Relaxed structures from a DFT study of N(CH3)2 adsorbed on Si-terminated ZrSi2(021) (axes c < a < b)

They can include metastable forms and reference structures, such as a clean host or a free molecule. Learned potentials proposed many of the starting structures, and made any amorphous part.

A slab (C2H6NSi36Zr18), relaxed in rev-vdW-DF2 with the first 30 atoms held:
63
Lattice="9.9472 0 0 -3.7619 9.2084 0 0 0 25" pbc="T T F"
Si 2.498 0.55 6
Si 4.559 3.619 6
Si 6.621 6.689 6
Si 7.399 1.712 6.352
Si -0.487 4.781 6.352
Si 1.575 7.851 6.352
Zr 9.669 0.187 7.045
Zr 1.783 3.256 7.045
Zr 3.845 6.326 7.045
Zr 4.782 1.242 7.301
Zr 6.844 4.311 7.301
Zr -1.041 7.381 7.301
Si -0.833 2.787 7.994
Si 1.229 5.856 7.994
Si 3.291 8.926 7.994
Si 2.007 0.879 8.345
Si 4.068 3.949 8.345
Si 6.13 7.018 8.345
Si 5.917 2.707 9.291
Si -1.969 5.777 9.291
Si 0.093 8.846 9.291
Si 8.756 0.8 9.642
Si 0.871 3.869 9.642
Si 2.932 6.939 9.642
Zr 3.141 2.345 10.335
Zr 5.202 5.414 10.335
Zr -2.683 8.484 10.335
Zr 6.14 0.33 10.591
Zr 8.202 3.4 10.591
Zr 0.316 6.469 10.591
Si 0.515 1.889 11.264
Si 2.569 4.948 11.264
Si 4.627 8.028 11.279
Si 5.409 3.044 11.656
Si -2.461 6.107 11.652
Si -0.41 9.189 11.656
Si 7.244 1.807 12.589
Si -0.646 4.888 12.592
Si 1.429 7.958 12.589
Si 2.271 2.929 12.954
Si 4.311 5.982 13.008
Si -3.546 9.094 13.008
Zr 4.585 1.374 13.627
Zr 6.633 4.428 13.634
Zr -1.229 7.532 13.634
Zr -0.369 2.494 13.844
Zr 1.676 5.537 13.844
Zr 3.754 8.614 13.925
Si 6.042 7.077 14.426
Si 1.889 1.038 14.496
Si 3.877 3.997 14.496
Si 7.045 1.972 14.925
Si -0.845 5.022 14.935
Si 1.201 8.079 14.925
N 5.015 7.768 15.806
H 0.006 0.318 16.105
H 3.832 6.012 16.105
C 4.349 6.784 16.688
C 5.673 8.756 16.688
H 8.668 0.04 17.309
H 5.087 6.292 17.348
H 3.604 7.307 17.309
H 6.408 8.259 17.348

A slab (C2H6NSi36Zr18), relaxed in rev-vdW-DF2 with the first 30 atoms held:
63
Lattice="9.9472 0 0 -3.7619 9.2084 0 0 0 25" pbc="T T F"
Si 2.498 0.55 6
Si 4.559 3.619 6
Si 6.621 6.689 6
Si 7.399 1.712 6.352
Si -0.487 4.781 6.352
Si 1.575 7.851 6.352
Zr 9.669 0.187 7.045
Zr 1.783 3.256 7.045
Zr 3.845 6.326 7.045
Zr 4.782 1.242 7.301
Zr 6.844 4.311 7.301
Zr -1.041 7.381 7.301
Si -0.833 2.787 7.994
Si 1.229 5.856 7.994
Si 3.291 8.926 7.994
Si 2.007 0.879 8.345
Si 4.068 3.949 8.345
Si 6.13 7.018 8.345
Si 5.917 2.707 9.291
Si -1.969 5.777 9.291
Si 0.093 8.846 9.291
Si 8.756 0.8 9.642
Si 0.871 3.869 9.642
Si 2.932 6.939 9.642
Zr 3.141 2.345 10.335
Zr 5.202 5.414 10.335
Zr -2.683 8.484 10.335
Zr 6.14 0.33 10.591
Zr 8.202 3.4 10.591
Zr 0.316 6.469 10.591
Si 0.511 1.883 11.274
Si 2.568 4.951 11.288
Si 4.636 8.025 11.272
Si 5.423 3.032 11.638
Si -2.477 6.133 11.653
Si -0.429 9.191 11.662
Si 7.24 1.816 12.586
Si -0.649 4.895 12.574
Si 1.406 7.965 12.58
Si 4.331 6.046 13.001
Si -3.55 9.072 13.005
Si 2.253 2.92 13.057
Zr 4.582 1.362 13.628
Zr 6.648 4.457 13.595
Zr -1.262 7.532 13.648
Zr 1.65 5.57 13.811
Zr -0.39 2.488 13.857
Zr 3.738 8.624 13.867
Si 4.01 4.047 14.443
Si 5.962 7.154 14.535
Si 1.807 0.98 14.552
Si 7.021 1.958 14.918
Si -0.88 5.026 14.904
Si 1.209 8.09 14.915
H 1.673 4.477 16.053
N 3.775 4.215 16.169
H 5.773 3.805 16.703
C 2.527 4.698 16.73
H 2.552 5.783 16.949
C 4.867 4.261 17.13
H 5.112 5.301 17.419
H 2.285 4.166 17.669
H 4.591 3.701 18.042
